Relaxed crystal structures

MgV6S12 (P21/m), relaxed in r2SCAN:
{"group": "P2_1/m", "cell": {"a": 5.853, "b": 9.97, "c": 12.046, "beta": 90.5}, "sites": [["Mg", "2e", 0.2173, 0.25, 0.4963], ["V", "2e", 0.2688, 0.25, 0.7648], ["V", "2e", 0.2822, 0.25, 0.2348], ["V", "4f", 0.2737, 0.5911, 0.7571], ["V", "4f", 0.2778, 0.5898, 0.2458], ["S", "2e", 0.5823, 0.25, 0.368], ["S", "2e", 0.5844, 0.25, 0.8804], ["S", "2e", 0.9121, 0.25, 0.6428], ["S", "2e", 0.9201, 0.25, 0.1348], ["S", "4f", 0.0798, 0.083, 0.8607], ["S", "4f", 0.0865, 0.0851, 0.3505], ["S", "4f", 0.4088, 0.0838, 0.6341], ["S", "4f", 0.4187, 0.0809, 0.1216]]}

Mg2ScTi3S8 (R-3m), relaxed in r2SCAN:
{"group": "R-3m", "cell": {"a": 7.344, "c": 18.288}, "sites": [["Sc", "3a", 0, 0, 0], ["Ti", "9d", 0.5, 0, 0.5], ["Mg", "6c", 0, 0, 0.3729], ["S", "6c", 0, 0, 0.2402], ["S", "18h", 0.1568, 0.8432, 0.089]]}

K4MgTi3S8 (R-3m), relaxed in r2SCAN:
{"group": "R-3m", "cell": {"a": 7.38, "c": 21.692}, "sites": [["Mg", "3a", 0, 0, 0], ["Ti", "9e", 0.5, 0, 0], ["K", "3b", 0, 0, 0.5], ["K", "9d", 0.5, 0, 0.5], ["S", "6c", 0, 0, 0.2702], ["S", "18h", 0.4949, 0.5051, 0.2707]]}

MgScTiS4 (Imma), relaxed in r2SCAN:
{"group": "Imma", "cell": {"a": 7.488, "b": 7.374, "c": 10.54}, "sites": [["Ti", "4a", 0, 0, 0], ["Sc", "4c", 0.25, 0.25, 0.25], ["Mg", "4e", 0, 0.25, 0.6241], ["S", "8h", 0, 0.0118, 0.2373], ["S", "8i", 0.2291, 0.25, 0.0049]]}

MgScTiS4 (Pm), relaxed in r2SCAN:
{"group": "Pm", "cell": {"a": 7.447, "b": 7.424, "c": 10.472, "beta": 90.48}, "sites": [["Mg", "1a", 0, 0, 0], ["Mg", "1a", 0.488, 0, 0.2564], ["Mg", "1b", 0.4884, 0.5, 0.5051], ["Mg", "1b", 0.9896, 0.5, 0.7516], ["Sc", "1a", 0.2411, 0, 0.6166], ["Sc", "1a", 0.7478, 0, 0.6176], ["Sc", "2c", 0.4994, 0.2513, 0.8823], ["Ti", "1b", 0.2506, 0.5, 0.1272], ["Ti", "1b", 0.7629, 0.5, 0.1415], ["Ti", "2c", 0.9876, 0.2703, 0.3657], ["S", "1a", 0.21, 0, 0.375], ["S", "1a", 0.2621, 0, 0.8678], ["S", "1a", 0.7347, 0, 0.8673], ["S", "1a", 0.7733, 0, 0.3729], ["S", "1b", 0.2261, 0.5, 0.3655], ["S", "1b", 0.2557, 0.5, 0.8913], ["S", "1b", 0.7354, 0.5, 0.8953], ["S", "1b", 0.7546, 0.5, 0.3716], ["S", "2c", 0.4951, 0.2345, 0.6341], ["S", "2c", 0.5, 0.2746, 0.1278], ["S", "2c", 0.9947, 0.2418, 0.6078], ["S", "2c", 0.9986, 0.2699, 0.1331]]}

Mg4Sc3Ti5S16 (R-3m), relaxed in r2SCAN:
{"group": "R-3m", "cell": {"a": 7.425, "c": 35.995}, "sites": [["Ti", "9e", 0.5, 0, 0], ["Sc", "9d", 0.5, 0, 0.5], ["Ti", "6c", 0, 0, 0.2549], ["Mg", "6c", 0, 0, 0.0619], ["Mg", "6c", 0, 0, 0.4374], ["S", "6c", 0, 0, 0.1284], ["S", "6c", 0, 0, 0.3699], ["S", "18h", 0.1533, 0.8467, 0.2096], ["S", "18h", 0.8446, 0.1554, 0.294]]}

Mg4Sc5Ti3S16 (R-3m), relaxed in r2SCAN:
{"group": "R-3m", "cell": {"a": 7.447, "c": 36.734}, "sites": [["Ti", "9e", 0.5, 0, 0], ["Sc", "9d", 0.5, 0, 0.5], ["Sc", "6c", 0, 0, 0.2513], ["Mg", "6c", 0, 0, 0.0619], ["Mg", "6c", 0, 0, 0.4359], ["S", "6c", 0, 0, 0.1284], ["S", "6c", 0, 0, 0.3696], ["S", "18h", 0.1566, 0.8434, 0.2078], ["S", "18h", 0.8436, 0.1564, 0.2952]]}

Mg6Sc7Ti5S24 (P-3m1), relaxed in r2SCAN:
{"group": "P-3m1", "cell": {"a": 7.463, "c": 18.142}, "sites": [["Ti", "3e", 0.5, 0, 0], ["Ti", "2d", "1/3", "2/3", 0.8462], ["Sc", "6i", 0.832, 0.168, 0.3289], ["Sc", "1b", 0, 0, 0.5], ["Mg", "2c", 0, 0, 0.1221], ["Mg", "2d", "1/3", "2/3", 0.2068], ["Mg", "2d", "1/3", "2/3", 0.4585], ["S", "6i", 0.8221, 0.1779, 0.0774], ["S", "2d", "1/3", "2/3", 0.0724], ["S", "6i", 0.5141, 0.4859, 0.2438], ["S", "2c", 0, 0, 0.2541], ["S", "6i", 0.1571, 0.8429, 0.4116], ["S", "2d", "1/3", "2/3", 0.5929]]}

Mg7Sc5Ti6S24 (P-3m1), relaxed in r2SCAN:
{"group": "P-3m1", "cell": {"a": 7.373, "c": 18.376}, "sites": [["Sc", "3e", 0.5, 0, 0], ["Sc", "2d", "1/3", "2/3", 0.8277], ["Ti", "6i", 0.8417, 0.1583, 0.3364], ["Mg", "1b", 0, 0, 0.5], ["Mg", "2c", 0, 0, 0.1256], ["Mg", "2d", "1/3", "2/3", 0.2111], ["Mg", "2d", "1/3", "2/3", 0.4621], ["S", "6i", 0.8227, 0.1773, 0.0828], ["S", "2d", "1/3", "2/3", 0.0777], ["S", "6i", 0.5107, 0.4893, 0.2601], ["S", "2c", 0, 0, 0.2586], ["S", "6i", 0.1568, 0.8432, 0.4119], ["S", "2d", "1/3", "2/3", 0.5944]]}

Mg6Sc5Ti7S24 (P-3m1), relaxed in r2SCAN:
{"group": "P-3m1", "cell": {"a": 7.373, "c": 18.285}, "sites": [["Sc", "3e", 0.5, 0, 0], ["Sc", "2d", "1/3", "2/3", 0.8256], ["Ti", "6i", 0.8449, 0.1551, 0.3374], ["Ti", "1b", 0, 0, 0.5], ["Mg", "2c", 0, 0, 0.1248], ["Mg", "2d", "1/3", "2/3", 0.2114], ["Mg", "2d", "1/3", "2/3", 0.4654], ["S", "6i", 0.8222, 0.1778, 0.0835], ["S", "2d", "1/3", "2/3", 0.0778], ["S", "6i", 0.5097, 0.4903, 0.2625], ["S", "2c", 0, 0, 0.2582], ["S", "6i", 0.1551, 0.8449, 0.4169], ["S", "2d", "1/3", "2/3", 0.5961]]}
